Relaxed structures from a DFT study of Mg on Mo's site at the 1/2⟨111⟩ screw dislocation in Mo (Im-3m)

They can include metastable forms and reference structures, such as a clean host or a free molecule. Learned potentials proposed many of the starting structures, and made any amorphous part.

The defect in the dipole's cell (MgMo692), relaxed in PBEsol with the first 510 atoms held:
693
Lattice="26.8772 -24.396 1.3538 26.8772 24.396 -1.3538 0 0 8.1315" pbc="T T T"
Mo 27.551 21.079 -1.038
Mo 14.741 12.197 -0.55
Mo 18.612 9.994 -0.378
Mo 18.611 14.401 -0.379
Mo 18.619 5.584 -0.28
Mo 22.465 7.778 -0.258
Mo 26.304 9.98 -0.275
Mo 22.466 12.197 -0.3
Mo 26.304 14.414 -0.275
Mo 22.464 16.616 -0.258
Mo 30.125 16.645 -0.294
Mo 30.104 3.303 -0.164
Mo 26.291 5.543 -0.197
Mo 26.291 18.851 -0.195
Mo 30.104 21.093 -0.162
Mo 18.591 1.157 -0.052
Mo 9.552 3.385 -0.087
Mo 22.445 3.35 -0.132
Mo 26.25 1.105 -0.048
Mo 26.25 23.29 -0.046
Mo 9.573 7.785 0.066
Mo 33.864 -3.379 0.217
Mo 18.54 -3.298 0.217
Mo 37.721 -1.165 0.218
Mo 14.756 -1.093 0.219
Mo 46.767 -3.369 0.291
Mo 13.46 5.582 0.335
Mo 13.452 9.99 0.295
Mo 42.921 -1.168 0.367
Mo 4.481 -1.073 0.375
Mo 50.574 -1.123 0.409
Mo 46.715 1.072 0.525
Mo 8.275 1.167 0.533
Mo 17.328 7.789 0.514
Mo 17.321 12.197 0.467
Mo 37.745 -9.991 0.606
Mo 37.737 -5.582 0.565
Mo 4.43 3.369 0.609
Mo 21.183 9.991 0.593
Mo 25.027 12.197 0.622
Mo 21.183 14.403 0.593
Mo 28.854 14.42 0.602
Mo 13.476 1.164 0.683
Mo 17.332 3.379 0.684
Mo 28.844 5.531 0.683
Mo 21.181 5.573 0.682
Mo 25.023 7.767 0.661
Mo 25.022 16.627 0.661
Mo 21.18 18.821 0.681
Mo 28.843 18.864 0.685
Mo 41.624 -7.786 0.834
Mo 10.882 -3.336 0.824
Mo 28.804 1.088 0.845
Mo 24.998 3.333 0.777
Mo 8.274 5.585 0.841
Mo 24.997 21.062 0.779
Mo 24.946 -1.106 0.948
Mo 21.143 1.14 0.86
Mo 28.752 -3.35 1.032
Mo 41.644 -3.385 0.987
Mo 32.605 -1.158 0.952
Mo 17.288 -1.068 1.019
Mo 24.905 -18.852 1.096
Mo 45.495 -5.585 1.072
Mo 24.905 -5.544 1.097
Mo 21.092 -3.304 1.065
Mo 12.16 3.405 1.129
Mo 12.16 7.783 1.13
Mo 32.578 -18.811 1.182
Mo 28.732 -16.617 1.158
Mo 24.893 -14.415 1.175
Mo 28.731 -12.198 1.2
Mo 24.893 -9.98 1.175
Mo 21.071 -7.75 1.196
Mo 28.732 -7.779 1.159
Mo 32.578 -5.584 1.18
Mo 49.321 -3.351 1.222
Mo 7.031 -1.067 1.238
Mo 32.585 -14.402 1.279
Mo 32.585 -9.994 1.279
Mo 36.428 -3.385 1.264
Mo 45.468 -1.158 1.301
Mo 16.033 9.992 1.327
Mo 16.033 14.403 1.326
Mo 36.455 -12.198 1.45
Mo 36.449 -7.785 1.418
Mo 13.438 -3.337 1.432
Mo 3.176 1.141 1.397
Mo 49.269 1.088 1.41
Mo 16.046 5.584 1.418
Mo 19.9 7.787 1.502
Mo 23.747 9.985 1.53
Mo 19.897 12.197 1.456
Mo 27.58 12.197 1.513
Mo 23.747 14.409 1.53
Mo 19.899 16.607 1.502
Mo 31.394 18.871 1.538
Mo 40.328 -9.991 1.648
Mo 10.846 1.166 1.581
Mo 6.988 3.379 1.576
Mo 19.891 3.368 1.649
Mo 23.737 5.558 1.61
Mo 27.576 7.757 1.552
Mo 27.576 16.637 1.553
Mo 23.736 18.836 1.611
Mo 40.336 -5.583 1.687
Mo 31.358 1.073 1.729
Mo 16.045 1.166 1.726
Mo 27.551 3.316 1.671
Mo 27.551 21.079 1.672
Mo 27.5 -23.273 1.845
Mo 27.5 -1.123 1.845
Mo 23.697 1.122 1.766
Mo 23.645 -21.079 1.938
Mo 44.204 -7.79 1.866
Mo 23.645 -3.317 1.94
Mo 35.151 -1.167 1.885
Mo 19.838 -1.074 1.882
Mo 10.861 5.582 1.923
Mo 27.46 -18.837 2
Mo 27.46 -5.559 2.001
Mo 31.305 -3.369 1.962
Mo 44.208 -3.379 2.035
Mo 5.78 -3.297 2.04
Mo 40.35 -1.167 2.029
Mo 9.564 -1.092 2.039
Mo 23.621 -16.638 2.058
Mo 31.297 -16.608 2.109
Mo 27.449 -14.409 2.081
Mo 23.616 -12.198 2.098
Mo 27.449 -9.986 2.081
Mo 23.62 -7.758 2.059
Mo 31.297 -7.788 2.109
Mo 19.802 -5.525 2.075
Mo 15.989 -3.308 2.129
Mo 31.3 -12.198 2.155
Mo 35.15 -5.585 2.193
Mo 1.927 -1.089 2.201
Mo 48.02 -1.142 2.214
Mo 14.747 7.785 2.193
Mo 14.741 12.197 2.161
Mo 35.164 -14.403 2.285
Mo 35.163 -9.993 2.284
Mo 51.823 1.105 2.303
Mo 5.729 1.157 2.31
Mo 14.768 3.384 2.347
Mo 18.612 9.994 2.332
Mo 18.611 14.401 2.332
Mo 47.969 3.303 2.419
Mo 18.619 5.584 2.431
Mo 26.304 9.98 2.436
Mo 22.466 12.197 2.411
Mo 26.304 14.414 2.436
Mo 30.125 16.645 2.417
Mo 39.037 -12.198 2.483
Mo 39.036 -7.784 2.481
Mo 39.037 -3.406 2.482
Mo 12.159 -1.109 2.486
Mo 30.104 3.303 2.546
Mo 26.291 5.543 2.514
Mo 22.465 7.778 2.452
Mo 22.464 16.616 2.452
Mo 26.291 18.851 2.515
Mo 30.104 21.093 2.549
Mo 9.552 3.385 2.624
Mo 22.445 3.35 2.579
Mo 26.25 1.105 2.663
Mo 18.591 1.157 2.659
Mo 26.25 23.29 2.665
Mo 26.199 -21.062 2.832
Mo 42.922 -5.586 2.769
Mo 8.331 -3.307 2.838
Mo 26.198 -3.333 2.834
Mo 22.392 -1.089 2.766
Mo 30.053 -1.141 2.751
Mo 9.573 7.785 2.777
Mo 22.353 -18.865 2.926
Mo 30.016 -18.822 2.929
Mo 26.174 -16.628 2.949
Mo 26.174 -7.768 2.95
Mo 30.016 -5.574 2.929
Mo 22.352 -5.531 2.928
Mo 33.864 -3.379 2.928
Mo 18.54 -3.298 2.928
Mo 37.721 -1.165 2.929
Mo 14.756 -1.093 2.93
Mo 30.013 -14.404 3.018
Mo 26.17 -12.198 2.989
Mo 22.342 -9.975 3.01
Mo 30.013 -9.992 3.018
Mo 46.767 -3.369 3.001
Mo 13.46 5.582 3.046
Mo 13.452 9.99 3.005
Mo 33.869 -16.606 3.099
Mo 33.875 -12.198 3.144
Mo 33.869 -7.79 3.097
Mo 42.921 -1.168 3.078
Mo 4.481 -1.073 3.086
Mo 50.574 -1.123 3.12
Mo 46.715 1.072 3.236
Mo 8.275 1.167 3.243
Mo 17.328 7.789 3.224
Mo 17.321 12.197 3.178
Mo 37.745 -14.406 3.317
Mo 37.745 -9.991 3.316
Mo 37.737 -5.582 3.276
Mo 4.43 3.369 3.32
Mo 21.183 9.991 3.303
Mo 25.027 12.197 3.332
Mo 21.183 14.403 3.303
Mo 28.854 14.42 3.313
Mo 13.476 1.164 3.394
Mo 17.332 3.379 3.394
Mo 28.844 5.531 3.393
Mo 21.181 5.573 3.393
Mo 25.023 7.767 3.371
Mo 25.022 16.627 3.372
Mo 21.18 18.821 3.392
Mo 28.844 18.864 3.396
Mo 41.624 -7.786 3.545
Mo 10.882 -3.336 3.535
Mo 24.998 3.333 3.488
Mo 24.997 21.062 3.489
Mo 21.143 1.14 3.571
Mo 28.804 1.088 3.556
Mo 8.274 5.585 3.552
Mo 28.753 -21.045 3.743
Mo 28.752 -3.35 3.743
Mo 41.644 -3.385 3.697
Mo 32.605 -1.158 3.663
Mo 17.288 -1.068 3.73
Mo 24.946 -1.106 3.658
Mo 24.905 -18.852 3.806
Mo 45.495 -5.585 3.782
Mo 24.905 -5.544 3.808
Mo 21.092 -3.304 3.775
Mo 12.16 3.405 3.839
Mo 12.16 7.783 3.84
Mo 32.578 -18.811 3.893
Mo 28.732 -16.617 3.869
Mo 24.893 -14.415 3.885
Mo 28.731 -12.198 3.911
Mo 24.893 -9.98 3.886
Mo 21.071 -7.75 3.906
Mo 28.732 -7.779 3.869
Mo 32.578 -5.584 3.891
Mo 49.321 -3.351 3.932
Mo 7.031 -1.067 3.949
Mo 32.585 -14.402 3.989
Mo 32.585 -9.994 3.989
Mo 36.429 -3.385 3.975
Mo 45.468 -1.158 4.011
Mo 16.033 9.992 4.037
Mo 16.033 14.403 4.036
Mo 36.449 -7.785 4.129
Mo 13.438 -3.337 4.143
Mo 3.176 1.141 4.108
Mo 49.269 1.088 4.12
Mo 16.046 5.584 4.129
Mo 36.455 -12.198 4.161
Mo 19.9 7.787 4.213
Mo 23.747 9.985 4.24
Mo 19.897 12.197 4.166
Mo 27.58 12.197 4.223
Mo 23.747 14.409 4.24
Mo 19.899 16.607 4.212
Mo 31.394 18.871 4.248
Mo 10.846 1.166 4.292
Mo 6.988 3.379 4.286
Mo 23.737 5.558 4.321
Mo 27.576 7.757 4.262
Mo 27.576 16.637 4.264
Mo 23.736 18.836 4.321
Mo 40.328 -9.991 4.359
Mo 40.336 -5.583 4.398
Mo 31.358 1.073 4.439
Mo 16.045 1.166 4.437
Mo 27.551 3.316 4.381
Mo 19.891 3.368 4.359
Mo 27.551 21.079 4.383
Mo 23.697 1.122 4.476
Mo 27.5 -23.273 4.556
Mo 23.645 -21.079 4.649
Mo 44.204 -7.79 4.576
Mo 35.151 -1.167 4.596
Mo 19.838 -1.074 4.593
Mo 27.5 -1.123 4.556
Mo 10.861 5.582 4.634
Mo 27.46 -18.837 4.71
Mo 27.46 -5.559 4.711
Mo 31.305 -3.369 4.673
Mo 44.209 -3.379 4.746
Mo 23.645 -3.317 4.651
Mo 40.351 -1.167 4.739
Mo 9.564 -1.092 4.749
Mo 23.621 -16.638 4.768
Mo 31.297 -16.608 4.82
Mo 27.449 -14.409 4.792
Mo 23.616 -12.198 4.809
Mo 27.449 -9.986 4.792
Mo 23.62 -7.758 4.77
Mo 31.297 -7.788 4.819
Mo 19.802 -5.525 4.785
Mo 5.78 -3.298 4.751
Mo 15.989 -3.308 4.839
Mo 31.3 -12.198 4.865
Mo 35.15 -5.585 4.903
Mo 1.927 -1.089 4.911
Mo 48.02 -1.142 4.924
Mo 14.747 7.785 4.903
Mo 14.741 12.197 4.871
Mo 35.164 -14.403 4.996
Mo 35.163 -9.993 4.995
Mo 51.823 1.105 5.013
Mo 5.729 1.157 5.021
Mo 18.612 9.994 5.043
Mo 18.611 14.401 5.042
Mo 47.969 3.303 5.129
Mo 14.768 3.384 5.058
Mo 18.619 5.584 5.141
Mo 26.304 9.98 5.146
Mo 22.466 12.197 5.121
Mo 26.304 14.414 5.146
Mo 30.125 16.645 5.127
Mo 39.037 -12.198 5.193
Mo 39.036 -7.784 5.192
Mo 39.037 -3.406 5.193
Mo 12.159 -1.109 5.196
Mo 26.291 5.543 5.224
Mo 22.465 7.778 5.163
Mo 22.464 16.616 5.163
Mo 26.291 18.851 5.226
Mo 30.104 3.303 5.257
Mo 9.552 3.385 5.334
Mo 22.445 3.35 5.289
Mo 30.104 21.093 5.259
Mo 26.25 1.105 5.373
Mo 18.591 1.157 5.369
Mo 26.25 23.29 5.375
Mo 26.199 -21.062 5.543
Mo 42.922 -5.586 5.48
Mo 8.331 -3.307 5.549
Mo 26.198 -3.333 5.544
Mo 22.392 -1.089 5.476
Mo 30.053 -1.141 5.462
Mo 9.573 7.785 5.487
Mo 22.353 -18.865 5.636
Mo 30.016 -18.822 5.64
Mo 30.016 -5.574 5.639
Mo 22.352 -5.531 5.639
Mo 33.864 -3.379 5.638
Mo 18.54 -3.298 5.638
Mo 37.721 -1.164 5.639
Mo 14.756 -1.093 5.64
Mo 26.174 -16.628 5.66
Mo 30.013 -14.404 5.729
Mo 26.17 -12.198 5.7
Mo 22.342 -9.975 5.72
Mo 30.013 -9.992 5.729
Mo 26.174 -7.768 5.661
Mo 46.767 -3.369 5.712
Mo 13.452 9.99 5.716
Mo 33.869 -16.606 5.809
Mo 33.869 -7.79 5.808
Mo 42.921 -1.168 5.788
Mo 4.481 -1.073 5.796
Mo 50.574 -1.123 5.83
Mo 13.46 5.582 5.756
Mo 33.875 -12.198 5.854
Mo 46.715 1.072 5.946
Mo 17.328 7.789 5.935
Mo 17.321 12.197 5.888
Mo 37.745 -14.406 6.027
Mo 37.745 -9.991 6.027
Mo 37.737 -5.582 5.986
Mo 8.275 1.167 5.954
Mo 4.43 3.369 6.03
Mo 21.183 9.991 6.014
Mo 25.027 12.197 6.043
Mo 21.183 14.403 6.014
Mo 28.854 14.42 6.024
Mo 13.476 1.164 6.105
Mo 17.332 3.379 6.105
Mo 28.844 5.531 6.104
Mo 21.181 5.573 6.103
Mo 25.023 7.767 6.082
Mo 25.022 16.627 6.083
Mo 21.18 18.821 6.103
Mo 28.844 18.864 6.107
Mo 10.882 -3.336 6.245
Mo 24.998 3.333 6.198
Mo 24.997 21.062 6.2
Mo 41.624 -7.786 6.255
Mo 21.143 1.14 6.281
Mo 28.804 1.088 6.266
Mo 8.274 5.585 6.262
Mo 41.644 -3.385 6.408
Mo 32.605 -1.158 6.374
Mo 17.288 -1.068 6.44
Mo 24.946 -1.106 6.369
Mo 28.753 -21.045 6.454
Mo 24.905 -18.852 6.517
Mo 45.495 -5.585 6.493
Mo 24.905 -5.544 6.518
Mo 28.752 -3.35 6.453
Mo 21.092 -3.304 6.486
Mo 32.578 -18.811 6.603
Mo 28.732 -16.617 6.579
Mo 24.893 -14.415 6.596
Mo 28.731 -12.198 6.621
Mo 24.893 -9.98 6.596
Mo 21.071 -7.75 6.617
Mo 28.732 -7.779 6.58
Mo 32.578 -5.584 6.601
Mo 49.321 -3.351 6.643
Mo 12.16 3.405 6.55
Mo 12.16 7.783 6.551
Mo 32.585 -14.402 6.7
Mo 32.585 -9.994 6.7
Mo 36.428 -3.385 6.685
Mo 45.468 -1.158 6.722
Mo 7.031 -1.067 6.659
Mo 16.033 9.992 6.748
Mo 16.033 14.403 6.747
Mo 36.449 -7.785 6.839
Mo 3.176 1.141 6.819
Mo 49.269 1.088 6.83
Mo 16.046 5.584 6.839
Mo 36.455 -12.198 6.871
Mo 13.438 -3.337 6.854
Mo 19.9 7.787 6.924
Mo 19.897 12.197 6.877
Mo 27.58 12.197 6.934
Mo 19.899 16.607 6.923
Mo 10.846 1.166 7.003
Mo 6.988 3.379 6.997
Mo 23.737 5.558 7.032
Mo 27.576 7.757 6.973
Mo 23.747 9.985 6.951
Mo 23.747 14.409 6.951
Mo 27.576 16.637 6.974
Mo 23.736 18.836 7.032
Mo 31.394 18.871 6.959
Mo 40.328 -9.991 7.069
Mo 40.336 -5.583 7.108
Mo 31.358 1.073 7.149
Mo 16.045 1.166 7.148
Mo 27.551 3.316 7.092
Mo 19.891 3.368 7.07
Mo 23.697 1.122 7.187
Mo 27.5 -23.273 7.266
Mo 44.204 -7.79 7.287
Mo 35.152 -1.167 7.306
Mo 19.838 -1.074 7.304
Mo 27.5 -1.123 7.266
Mo 10.861 5.582 7.345
Mo 23.645 -21.079 7.359
Mo 27.46 -18.837 7.421
Mo 27.46 -5.559 7.421
Mo 31.305 -3.369 7.383
Mo 23.645 -3.317 7.361
Mo 40.351 -1.167 7.449
Mo 23.621 -16.638 7.479
Mo 31.297 -16.608 7.53
Mo 27.449 -14.409 7.502
Mo 23.616 -12.198 7.519
Mo 27.449 -9.986 7.502
Mo 23.62 -7.758 7.48
Mo 31.297 -7.788 7.529
Mo 19.802 -5.525 7.496
Mo 44.209 -3.379 7.457
Mo 5.78 -3.297 7.462
Mo 15.989 -3.308 7.55
Mo 9.564 -1.092 7.46
Mo 31.3 -12.198 7.575
Mo 35.15 -5.585 7.614
Mo 1.927 -1.089 7.622
Mo 48.02 -1.142 7.634
Mo 14.747 7.785 7.614
Mo 35.164 -14.403 7.705
Mo 35.163 -9.993 7.705
Mo 51.823 1.105 7.724
Mo 5.729 1.157 7.732
Mo 47.969 3.303 7.84
Mo 14.768 3.384 7.769
Mo 39.037 -12.198 7.903
Mo 39.036 -7.784 7.902
Mo 39.037 -3.406 7.904
Mo 12.159 -1.109 7.907
Mo 42.922 -5.586 8.191
Mo 22.392 -1.089 8.187
Mo 30.053 -1.141 8.172
Mo 26.199 -21.062 8.253
Mo 22.353 -18.865 8.346
Mo 30.016 -5.574 8.349
Mo 22.352 -5.531 8.349
Mo 8.33 -3.307 8.26
Mo 26.198 -3.333 8.254
Mo 30.016 -18.822 8.35
Mo 26.174 -16.628 8.37
Mo 30.013 -14.404 8.439
Mo 26.17 -12.198 8.41
Mo 22.342 -9.975 8.43
Mo 30.013 -9.992 8.439
Mo 26.174 -7.768 8.371
Mo 33.869 -16.606 8.519
Mo 33.869 -7.79 8.518
Mo 33.875 -12.198 8.564
Mo 37.745 -14.406 8.737
Mo 28.753 -21.045 9.164
Mo 37.733 12.228 -0.594
Mo 33.936 9.976 -0.435
Mo 33.945 14.419 -0.443
Mo 30.125 7.75 -0.295
Mo 30.127 12.197 -0.336
Mo 44.13 5.526 -0.096
Mo 40.315 3.336 0.077
Mo 40.293 7.798 0.131
Mo 40.294 12.17 0.145
Mo 36.5 9.982 0.347
Mo 36.49 14.414 0.348
Mo 36.491 5.545 0.407
Mo 14.707 -5.545 0.491
Mo 32.67 7.75 0.54
Mo 32.67 12.197 0.498
Mo 32.671 16.647 0.539
Mo 14.709 -9.979 0.556
Mo 28.854 9.975 0.603
Mo 10.887 -7.773 0.748
Mo 36.44 1.09 0.683
Mo 32.657 3.296 0.684
Mo 46.679 5.525 0.719
Mo 42.866 3.306 0.773
Mo 42.857 7.751 0.92
Mo 7.065 -5.526 0.997
Mo 39.036 1.109 1.126
Mo 39.039 5.551 1.131
Mo 21.074 -16.646 1.193
Mo 21.071 -12.197 1.236
Mo 39.026 9.987 1.175
Mo 17.256 -14.42 1.338
Mo 17.252 -9.976 1.345
Mo 17.253 -5.528 1.258
Mo 35.208 7.758 1.345
Mo 35.207 12.198 1.312
Mo 35.216 16.641 1.338
Mo 31.397 9.973 1.449
Mo 13.433 -7.771 1.506
Mo 35.207 3.305 1.485
Mo 31.395 5.524 1.538
Mo 31.401 14.422 1.45
Mo 41.633 1.089 1.569
Mo 45.419 3.295 1.569
Mo 9.613 -5.543 1.763
Mo 41.578 5.551 1.844
Mo 41.594 9.981 1.901
Mo 37.756 7.763 2.114
Mo 37.756 12.206 2.099
Mo 19.804 -14.423 2.162
Mo 19.796 -9.974 2.162
Mo 37.758 3.338 2.175
Mo 15.981 -12.192 2.307
Mo 15.98 -7.758 2.276
Mo 33.946 5.526 2.349
Mo 33.948 9.976 2.27
Mo 33.947 14.421 2.265
Mo 44.165 1.066 2.373
Mo 30.123 7.748 2.415
Mo 30.125 12.2 2.373
Mo 12.162 -9.982 2.486
Mo 12.16 -5.557 2.483
Mo 33.908 1.067 2.592
Mo 44.128 5.526 2.616
Mo 40.316 3.337 2.79
Mo 40.318 7.762 2.852
Mo 22.342 -14.42 3.007
Mo 18.526 -16.645 3.067
Mo 18.526 -12.2 3.111
Mo 18.527 -7.749 3.071
Mo 36.496 5.551 3.122
Mo 36.48 9.982 3.066
Mo 36.494 14.407 3.062
Mo 14.707 -5.542 3.201
Mo 32.671 12.195 3.211
Mo 14.703 -9.989 3.259
Mo 32.671 7.751 3.253
Mo 28.855 9.975 3.313
Mo 32.669 16.647 3.251
Mo 36.441 1.089 3.395
Mo 32.655 3.296 3.396
Mo 46.679 5.524 3.428
Mo 10.885 -7.771 3.456
Mo 42.866 3.305 3.481
Mo 42.866 7.757 3.621
Mo 7.067 -5.528 3.707
Mo 39.039 1.109 3.832
Mo 39.034 5.551 3.835
Mo 39.049 9.986 3.792
Mo 21.074 -16.648 3.905
Mo 21.072 -12.196 3.948
Mo 17.249 -14.42 4.049
Mo 17.253 -5.528 3.97
Mo 35.217 7.752 4.047
Mo 35.215 12.204 4.013
Mo 35.217 16.639 4.046
Mo 17.25 -9.976 4.057
Mo 13.441 -12.19 4.221
Mo 13.435 -7.772 4.22
Mo 35.207 3.306 4.192
Mo 31.395 5.525 4.247
Mo 31.393 9.973 4.158
Mo 31.401 14.421 4.16
Mo 41.634 1.089 4.281
Mo 45.417 3.296 4.281
Mo 9.614 -5.541 4.475
Mo 41.583 5.545 4.559
Mo 41.575 9.981 4.619
Mo 37.781 7.799 4.835
Mo 37.779 12.17 4.822
Mo 19.8 -14.423 4.871
Mo 19.796 -9.973 4.872
Mo 37.76 3.337 4.887
Mo 15.99 -12.198 5.009
Mo 15.981 -7.756 4.984
Mo 33.941 9.976 4.982
Mo 33.944 14.42 4.977
Mo 44.166 1.065 5.082
Mo 33.944 5.526 5.061
Mo 30.123 7.749 5.127
Mo 30.126 12.198 5.085
Mo 12.157 -9.982 5.189
Mo 12.161 -5.557 5.192
Mo 33.909 1.067 5.304
Mo 44.13 5.528 5.324
Mo 40.315 3.338 5.497
Mo 40.34 7.741 5.545
Mo 22.343 -14.42 5.718
Mo 18.527 -16.646 5.779
Mo 18.527 -12.198 5.823
Mo 18.525 -7.75 5.784
Mo 36.488 5.54 5.825
Mo 36.438 9.982 5.765
Mo 36.488 14.417 5.765
Mo 14.707 -5.543 5.913
Mo 32.673 12.196 5.918
Mo 14.707 -9.983 5.973
Mo 32.672 7.751 5.959
Mo 28.851 9.975 6.024
Mo 32.671 16.646 5.961
Mo 36.441 1.092 6.105
Mo 32.656 3.297 6.105
Mo 46.68 5.524 6.139
Mo 10.886 -7.771 6.169
Mo 42.864 3.309 6.193
Mo 42.865 7.755 6.337
Mo 7.067 -5.528 6.418
Mo 39.038 1.109 6.545
Mo 39.036 5.553 6.549
Mg 39.037 9.982 6.549
Mo 21.072 -16.646 6.614
Mo 21.069 -12.198 6.658
Mo 17.255 -5.525 6.68
Mo 35.208 12.201 6.728
Mo 17.261 -14.42 6.754
Mo 17.251 -9.978 6.765
Mo 35.209 7.755 6.761
Mo 35.219 16.636 6.758
Mo 13.463 -12.168 6.915
Mo 13.433 -7.773 6.927
Mo 35.209 3.309 6.904
Mo 31.4 9.973 6.869
Mo 31.4 14.422 6.871
Mo 41.633 1.091 6.991
Mo 45.417 3.296 6.99
Mo 31.394 5.524 6.958
Mo 9.613 -5.544 7.185
Mo 41.585 5.54 7.272
Mo 41.637 9.982 7.333
Mo 19.797 -14.423 7.583
Mo 19.797 -9.973 7.583
Mo 37.759 3.339 7.598
Mo 37.734 7.741 7.553
Mo 15.988 -12.195 7.724
Mo 15.978 -7.761 7.696
Mo 44.165 1.067 7.792
Mo 33.944 5.528 7.773
Mo 12.159 -9.985 7.903
Mo 12.16 -5.556 7.904
Mo 33.907 1.064 8.014
Mo 22.346 -14.42 8.428
Mo 18.524 -16.645 8.492
Mo 18.524 -12.199 8.535
Mo 18.525 -7.75 8.493
